Relaxed surfaces of Mg2CdTe3 (Cc)

Miller indices refer to the conventional cell with roughly a = 8.0 Å, b = 13.9 Å, c = 8.0 Å, beta = 109.5°. A slab's termination, or an adsorbate's site, needn't be the most stable one. Unless it was free, the lattice is the bulk crystal's, which may come from another functional.

A (010) slab (4 Cd, 8 Mg and 12 Te atoms), relaxed in r2SCAN+D3(BJ):
24
Lattice="7.902 0 0 2.6328 7.4587 0 0 0 25.7987" pbc="T T F"
Te 7.975 2.809 6.98
Te 5.309 6.584 6.983
Mg 0.297 0.206 7.749
Cd 5.597 3.958 7.787
Mg 9.145 3.665 9.33
Mg 6.498 7.399 9.337
Te 9.118 6.45 9.501
Te 3.856 2.723 9.578
Te 7.824 2.776 11.658
Te 5.237 6.467 11.681
Mg 5.186 3.68 11.84
Cd 10.464 7.402 11.828
Cd 9.148 3.672 13.971
Mg 6.502 7.409 13.959
Te 3.92 2.737 14.118
Te 9.14 6.506 14.14
Te 5.173 6.453 16.22
Te 7.801 2.72 16.298
Mg 5.181 3.67 16.462
Mg 10.461 7.395 16.469
Cd 4.281 0.229 18.012
Mg 1.613 3.935 18.05
Te 3.993 2.854 18.816
Te 9.291 6.539 18.819

A (33-1) slab (10 Cd, 20 Mg and 30 Te atoms), relaxed in r2SCAN+D3(BJ) with the first 12 atoms held:
60
Lattice="7.9046 0 0 -0.0019 22.376 0 0 0 23.5663" pbc="T T F"
Te 7.557 0.945 11.813
Mg 7.581 3.724 11.781
Te 2.288 4.675 11.814
Mg 2.304 7.453 11.777
Te 4.915 8.404 11.753
Mg 4.929 11.184 11.785
Te 7.555 12.091 11.758
Cd 7.563 14.917 11.783
Te 2.336 15.82 11.788
Cd 2.309 18.647 11.793
Te 4.977 19.592 11.789
Mg 4.942 22.372 11.793
Te 7.671 0.871 6.979
Te 2.413 4.558 6.98
Te 5.089 8.284 7.024
Te 7.719 12.061 7.037
Te 2.401 15.781 7.056
Te 5.047 19.502 7.054
Mg 0.024 3.473 7.721
Mg 2.667 18.393 7.745
Mg 5.306 22.12 7.719
Cd 2.673 7.19 7.778
Cd 5.326 10.922 7.797
Mg 0.023 14.675 7.757
Cd 0.925 0.05 9.404
Cd 3.569 3.766 9.416
Mg 6.219 7.475 9.424
Mg 0.955 11.213 9.407
Mg 3.577 14.944 9.407
Mg 6.208 18.678 9.421
Te 3.627 0.927 9.526
Te 6.267 4.685 9.522
Te 6.2 15.888 9.497
Te 0.939 19.585 9.501
Te 0.938 8.423 9.559
Te 3.573 12.157 9.564
Te 3.567 0.965 14.004
Te 6.206 4.67 14.003
Te 0.987 8.386 14.047
Te 3.632 12.136 14.054
Te 6.211 15.873 14.078
Mg 6.213 18.665 14.148
Te 0.935 19.611 14.074
Mg 0.945 0.025 14.151
Mg 3.579 3.754 14.159
Cd 6.189 7.509 14.168
Cd 0.935 11.225 14.17
Mg 3.585 14.925 14.154
Cd 0.055 3.464 15.786
Mg 0.026 14.651 15.823
Mg 2.651 18.375 15.805
Cd 5.306 22.099 15.777
Mg 2.67 7.205 15.85
Mg 5.304 10.929 15.856
Te 2.457 4.585 16.546
Te 2.405 15.763 16.504
Te 5.039 19.457 16.525
Te 7.715 0.824 16.552
Te 5.037 8.326 16.591
Te 7.671 12.053 16.583

A (101) slab (10 Cd, 20 Mg and 30 Te atoms), relaxed in r2SCAN+D3(BJ) with the first 12 atoms held:
60
Lattice="12.9079 0 0 0 13.6926 0 0 0 23.574" pbc="T T F"
Te 1.594 1.141 11.818
Te 8.061 1.17 11.756
Mg 6.447 3.431 11.787
Mg 12.901 3.415 11.787
Te 1.607 5.676 11.756
Te 8.047 5.705 11.818
Mg 6.456 7.983 11.78
Cd 12.905 7.997 11.79
Te 8.087 10.233 11.789
Te 1.633 10.306 11.789
Cd 6.451 12.542 11.79
Mg 0.002 12.556 11.78
Te 1.745 1.164 6.971
Te 8.199 5.682 6.971
Te 1.773 10.234 7.039
Te 8.227 10.305 7.039
Te 8.194 1.144 7.054
Te 1.74 5.702 7.054
Mg 0.431 3.426 7.735
Mg 6.885 3.42 7.735
Mg 0.434 7.977 7.753
Cd 6.913 7.994 7.765
Cd 0.459 12.545 7.765
Mg 6.888 12.562 7.753
Mg 9.635 1.14 9.409
Cd 3.142 1.159 9.408
Mg 3.182 5.706 9.409
Cd 9.596 5.687 9.408
Mg 3.174 10.258 9.422
Mg 9.628 10.28 9.422
Te 11.277 3.39 9.531
Te 4.823 3.456 9.531
Te 11.24 8.007 9.5
Te 4.786 12.531 9.5
Te 4.788 7.984 9.558
Te 11.242 12.555 9.558
Te 4.827 3.399 14.046
Te 11.28 3.448 14.046
Te 4.797 8.004 14.01
Te 11.25 12.535 14.01
Te 11.241 7.986 14.082
Te 4.787 12.553 14.082
Mg 3.184 1.146 14.152
Cd 9.6 1.151 14.176
Cd 3.146 5.695 14.176
Mg 9.638 5.7 14.152
Mg 3.179 10.269 14.155
Mg 9.633 10.269 14.155
Mg 0.434 3.428 15.843
Mg 6.888 3.418 15.843
Mg 0.436 7.978 15.832
Cd 6.929 7.99 15.79
Cd 0.475 12.548 15.79
Mg 6.89 12.561 15.832
Te 1.779 1.169 16.536
Te 8.233 5.678 16.536
Te 1.778 10.236 16.537
Te 8.232 10.303 16.537
Te 8.176 1.142 16.592
Te 1.722 5.704 16.592

A (13-3) slab (10 Cd, 20 Mg and 30 Te atoms), relaxed in r2SCAN+D3(BJ) with the first 12 atoms held:
60
Lattice="13.6882 0 0 -4.5599 12.9122 0 0 0 23.5799" pbc="T T F"
Cd 0.556 0.797 11.785
Mg 5.131 0.794 11.789
Mg 9.69 0.808 11.798
Te 2.873 2.415 11.824
Te 7.405 2.392 11.756
Te 11.943 2.437 11.788
Mg 0.557 7.252 11.79
Mg 5.137 7.256 11.793
Cd 9.693 7.267 11.795
Te 2.845 8.829 11.794
Te -1.683 8.899 11.792
Te 7.382 8.894 11.788
Te 2.846 2.529 6.997
Te 7.379 2.584 7.036
Te 12.009 2.582 7.043
Te -1.687 9.037 7.046
Te 2.846 8.983 6.98
Te 7.385 9.037 7.038
Mg 0.574 1.233 7.746
Mg 5.124 1.24 7.74
Mg 0.574 7.693 7.734
Mg 5.122 7.7 7.737
Cd 9.692 1.286 7.793
Cd 9.69 7.726 7.789
Cd 2.851 3.958 9.411
Mg 7.394 3.986 9.422
Mg 11.99 3.985 9.424
Mg -1.707 10.44 9.428
Cd 2.843 10.408 9.399
Mg 7.411 10.437 9.421
Te 0.55 5.632 9.53
Te 5.149 5.637 9.533
Te 9.692 5.566 9.535
Te -3.994 12.043 9.492
Te 0.546 12.085 9.531
Te 5.148 12.061 9.569
Te 0.561 5.582 14.011
Te 5.107 5.626 14.046
Te 0.551 12.081 14.048
Te 9.704 5.604 14.087
Te -4.002 12.017 14.05
Te 5.148 12.095 14.055
Cd 7.4 3.938 14.17
Mg 2.849 3.993 14.166
Mg 11.969 3.978 14.156
Mg -1.703 10.44 14.158
Cd 2.854 10.411 14.181
Mg 7.39 10.437 14.156
Mg 5.125 1.234 15.84
Cd 0.562 1.271 15.79
Cd 0.557 7.706 15.805
Mg 5.126 7.687 15.842
Mg 9.678 7.712 15.826
Mg 9.683 1.242 15.853
Te 2.87 2.581 16.542
Te 11.945 2.583 16.542
Te -1.742 9.036 16.538
Te 7.396 9.008 16.519
Te 7.399 2.52 16.595
Te 2.862 8.999 16.609

A (010) slab (6 Cd, 12 Mg and 18 Te atoms), relaxed in r2SCAN+D3(BJ) with the first 12 atoms held:
36
Lattice="7.902 0 0 2.6328 7.4587 0 0 0 32.645" pbc="T T F"
Mg 3.955 0.007 14.036
Te 3.995 2.786 14.041
Cd 1.331 3.731 14.05
Te 9.215 6.558 14.07
Mg 0.016 0.006 16.331
Mg 5.283 3.735 16.314
Te 5.262 6.516 16.286
Te 7.896 2.786 16.359
Cd 3.965 0.002 18.595
Te 3.948 2.828 18.575
Mg 1.32 3.736 18.609
Te 9.262 6.515 18.604
Te 8.079 2.877 6.987
Te 5.412 6.654 6.996
Mg 0.387 0.267 7.724
Cd 5.693 4.021 7.768
Mg 3.955 0 9.363
Mg 1.332 3.724 9.35
Te 9.211 6.511 9.475
Te 3.95 2.786 9.552
Te 7.93 2.847 11.693
Te 5.341 6.536 11.72
Cd 0.035 0.015 11.779
Mg 5.291 3.749 11.793
Mg 0.024 0.019 20.852
Te 7.975 2.807 20.925
Cd 5.303 3.745 20.866
Te 5.295 6.576 20.952
Te 9.218 6.515 23.093
Te 3.943 2.781 23.17
Mg 1.321 3.73 23.282
Mg 6.599 7.453 23.295
Cd 0.426 0.291 24.877
Mg 5.654 3.996 24.921
Te 8.047 2.924 25.649
Te 5.444 6.607 25.658
